Relaxed structures: Pmc21 AlInN2(010) [wurtzite (10-10)] on R-3c Ga2O3(01-12)

3 cells of AlInN2(010) on 2 of Ga2O3(01-12), with [001] along [01-1-1]; the film is strained by +1.1% and −0.9% in the plane and +0.0% along its normal. The learned potential PET-MAD placed the film on the substrate, for up to three pairs of terminations. DFT then relaxed up to 6 Å on each side of the interface, with the rest of the substrate held and the rest of the film rigid, and the same atoms of each slab alone.

The strained slab of Pmc21 AlInN2(010) [wurtzite (10-10)] alone (24 Al, 24 In and 48 N atoms), relaxed in r2SCAN+rVV10:
96
Lattice="0 5.3197 0 -9.971 0 0 0 0 34.56" pbc="T T F"
N -8.358 3.958 6.881
N -5.034 3.958 6.881
N -1.71 3.958 6.881
In -8.358 0.686 6.995
In -5.034 0.686 6.995
In -1.711 0.686 6.995
Al -6.696 3.498 7.64
Al -3.372 3.498 7.64
Al -0.049 3.498 7.64
N -6.696 1.625 7.877
N -3.373 1.625 7.877
N -0.049 1.625 7.877
N -6.696 4.283 9.418
N -3.373 4.283 9.418
N -0.049 4.283 9.418
Al -6.696 0.828 9.612
Al -3.372 0.828 9.612
Al -0.049 0.828 9.612
N -8.358 1.342 10.427
N -5.034 1.342 10.427
N -1.71 1.342 10.427
In -8.358 3.524 10.491
In -5.034 3.524 10.491
In -1.711 3.524 10.491
In -8.357 0.851 12.536
In -5.034 0.851 12.536
In -1.71 0.851 12.536
N -8.357 3.993 12.62
N -5.033 3.993 12.62
N -1.71 3.993 12.62
Al -6.695 3.498 13.475
Al -3.372 3.498 13.475
Al -0.048 3.498 13.475
N -6.696 1.626 13.623
N -3.372 1.626 13.623
N -0.048 1.626 13.623
N -6.696 4.286 15.178
N -3.372 4.286 15.178
N -0.048 4.286 15.178
Al -6.696 0.838 15.325
Al -3.372 0.838 15.325
Al -0.048 0.838 15.325
N -8.357 1.333 16.181
N -5.034 1.333 16.181
N -1.71 1.333 16.181
In -8.357 3.511 16.265
In -5.034 3.511 16.265
In -1.71 3.511 16.265
In -8.357 0.851 18.296
In -5.034 0.851 18.296
In -1.71 0.851 18.296
N -8.357 3.993 18.38
N -5.033 3.993 18.38
N -1.71 3.993 18.38
Al -6.695 3.498 19.235
Al -3.372 3.498 19.235
Al -0.048 3.498 19.235
N -6.696 1.626 19.382
N -3.372 1.626 19.382
N -0.048 1.626 19.382
N -6.696 4.286 20.938
N -3.372 4.286 20.938
N -0.048 4.286 20.938
Al -6.696 0.838 21.085
Al -3.372 0.838 21.085
Al -0.048 0.838 21.085
N -8.357 1.333 21.941
N -5.034 1.333 21.941
N -1.71 1.333 21.941
In -8.357 3.511 22.024
In -5.034 3.511 22.024
In -1.71 3.511 22.024
In -8.358 0.864 24.056
In -5.035 0.864 24.056
In -1.711 0.864 24.056
N -8.358 4.003 24.127
N -5.034 4.003 24.127
N -1.71 4.003 24.127
Al -6.696 3.487 24.933
Al -3.372 3.487 24.933
Al -0.048 3.487 24.933
N -6.697 1.621 25.14
N -3.373 1.621 25.14
N -0.049 1.621 25.14
N -6.698 4.277 26.677
N -3.374 4.277 26.677
N -0.05 4.277 26.677
Al -6.695 0.83 26.908
Al -3.371 0.83 26.908
Al -0.048 0.83 26.908
In -8.36 3.329 27.54
In -5.036 3.329 27.54
In -1.712 3.329 27.54
N -8.358 1.29 27.682
N -5.034 1.29 27.682
N -1.71 1.29 27.682
